Relaxed surfaces of TiRh6Be5 (Cmmm)

Miller indices refer to the conventional cell with roughly a = 4.0 Å, b = 12.0 Å, c = 5.7 Å. A slab's termination, or an adsorbate's site, needn't be the most stable one. Unless it was free, the lattice is the bulk crystal's, which may come from another functional.

A (010) slab (10 Be, 12 Rh and 2 Ti atoms), relaxed in RPBE:
24
Lattice="4.0625 0 0 0 5.743 0 0 0 24.842" pbc="T T F"
Rh 0 1.478 7.384
Rh 0 4.265 7.384
Be 2.031 0 7.526
Be 2.031 2.872 7.541
Ti 0 0 9.373
Rh 2.031 1.503 9.434
Be 0 2.872 9.398
Rh 2.031 4.24 9.434
Be 2.031 0 11.424
Be 2.031 2.872 11.416
Rh 0 1.465 11.471
Rh 0 4.278 11.471
Be 0 0 13.418
Rh 2.031 1.465 13.371
Be 0 2.872 13.426
Rh 2.031 4.278 13.371
Rh 0 1.503 15.408
Be 2.031 2.872 15.444
Rh 0 4.24 15.408
Ti 2.031 0 15.469
Be 0 0 17.316
Be 0 2.872 17.301
Rh 2.031 1.478 17.458
Rh 2.031 4.265 17.458

A (010) slab with N added as an adsorbate (20 Be, 1 N, 24 Rh and 4 Ti atoms), relaxed in RPBE with the first 32 atoms held:
49
Lattice="4.0625 5.743 0 -4.0625 5.743 0 0 0 24.842" pbc="T T F"
Rh 0 1.478 6.134
Rh 0 4.265 6.134
Rh 0 7.221 6.134
Rh 0 10.008 6.134
Be -2.031 2.872 6.291
Be 2.031 2.872 6.291
Be -2.031 5.743 6.276
Be 2.031 5.743 6.276
Ti 0 0 8.123
Be 0 2.872 8.148
Ti 0 5.743 8.123
Be 0 8.615 8.148
Rh -2.031 4.24 8.184
Rh 2.031 4.24 8.184
Rh -2.031 7.246 8.184
Rh 2.031 7.246 8.184
Rh 0 1.465 10.221
Be -2.031 2.872 10.166
Be 2.031 2.872 10.166
Rh 0 4.278 10.221
Be -2.031 5.743 10.174
Be 2.031 5.743 10.174
Rh 0 7.208 10.221
Rh 0 10.021 10.221
Rh -2.031 4.278 12.121
Rh 2.031 4.278 12.121
Rh -2.031 7.208 12.121
Rh 2.031 7.208 12.121
Be 0 0 12.168
Be 0 2.872 12.176
Be 0 5.743 12.168
Be 0 8.615 12.176
Rh 0 9.968 14.139
Rh 0 1.487 14.182
Be -2.017 2.865 14.176
Be 2.017 2.865 14.176
Rh 0 4.228 14.175
Ti -2.019 5.755 14.192
Ti 2.019 5.755 14.192
Rh 0 7.25 14.18
Be 0 2.896 16.058
Be 0 5.7 16.051
Be 0 0.079 16.207
Rh -2.074 4.256 16.181
Rh 2.074 4.256 16.181
Rh -2.023 7.21 16.2
Rh 2.023 7.21 16.2
Be 0 8.506 16.276
N 0 10.045 16.833

A (010) slab with N added as an adsorbate (20 Be, 1 N, 24 Rh and 4 Ti atoms), relaxed in RPBE with the first 32 atoms held:
49
Lattice="4.0625 5.743 0 -4.0625 5.743 0 0 0 24.842" pbc="T T F"
Rh 0 1.478 6.134
Rh 0 4.265 6.134
Rh 0 7.221 6.134
Rh 0 10.008 6.134
Be -2.031 2.872 6.291
Be 2.031 2.872 6.291
Be -2.031 5.743 6.276
Be 2.031 5.743 6.276
Ti 0 0 8.123
Be 0 2.872 8.148
Ti 0 5.743 8.123
Be 0 8.615 8.148
Rh -2.031 4.24 8.184
Rh 2.031 4.24 8.184
Rh -2.031 7.246 8.184
Rh 2.031 7.246 8.184
Rh 0 1.465 10.221
Be -2.031 2.872 10.166
Be 2.031 2.872 10.166
Rh 0 4.278 10.221
Be -2.031 5.743 10.174
Be 2.031 5.743 10.174
Rh 0 7.208 10.221
Rh 0 10.021 10.221
Rh -2.031 4.278 12.121
Rh 2.031 4.278 12.121
Rh -2.031 7.208 12.121
Rh 2.031 7.208 12.121
Be 0 0 12.168
Be 0 2.872 12.176
Be 0 5.743 12.168
Be 0 8.615 12.176
Rh -0.019 4.243 14.145
Rh -0.019 7.243 14.145
Rh 0.015 1.504 14.2
Be 2.03 2.889 14.167
Ti -2.039 5.743 14.162
Ti 2.04 5.743 14.206
Be 2.03 8.597 14.167
Rh 0.015 9.982 14.2
Be 0.054 5.743 16.011
Be -0.051 2.919 16.058
Be -0.051 8.567 16.058
Rh 1.969 4.202 16.195
Be 3.878 5.743 16.193
Rh 1.969 7.284 16.194
Rh -2.02 4.3 16.294
Rh -2.02 7.186 16.294
N -2.945 5.743 17.18

A (010) slab with O added as an adsorbate (20 Be, 1 O, 24 Rh and 4 Ti atoms), relaxed in RPBE with the first 32 atoms held:
49
Lattice="4.0625 5.743 0 -4.0625 5.743 0 0 0 24.842" pbc="T T F"
Rh 0 1.478 6.134
Rh 0 4.265 6.134
Rh 0 7.221 6.134
Rh 0 10.008 6.134
Be -2.031 2.872 6.291
Be 2.031 2.872 6.291
Be -2.031 5.743 6.276
Be 2.031 5.743 6.276
Ti 0 0 8.123
Be 0 2.872 8.148
Ti 0 5.743 8.123
Be 0 8.615 8.148
Rh -2.031 4.24 8.184
Rh 2.031 4.24 8.184
Rh -2.031 7.246 8.184
Rh 2.031 7.246 8.184
Rh 0 1.465 10.221
Be -2.031 2.872 10.166
Be 2.031 2.872 10.166
Rh 0 4.278 10.221
Be -2.031 5.743 10.174
Be 2.031 5.743 10.174
Rh 0 7.208 10.221
Rh 0 10.021 10.221
Rh -2.031 4.278 12.121
Rh 2.031 4.278 12.121
Rh -2.031 7.208 12.121
Rh 2.031 7.208 12.121
Be 0 0 12.168
Be 0 2.872 12.176
Be 0 5.743 12.168
Be 0 8.615 12.176
Rh 0 1.515 14.125
Rh 0 7.255 14.15
Rh 0 4.206 14.208
Ti -2.025 5.73 14.199
Ti 2.025 5.73 14.199
Be -2.007 8.618 14.173
Be 2.007 8.618 14.173
Rh 0 10.014 14.186
Be 0 5.775 16.033
Be 0 8.604 16.037
Rh -2.034 4.277 16.197
Rh 2.034 4.277 16.197
Rh -1.944 7.229 16.173
Rh 1.944 7.229 16.173
Be 0 0.1 16.282
Be 0 2.796 16.293
O 0 1.455 17.118
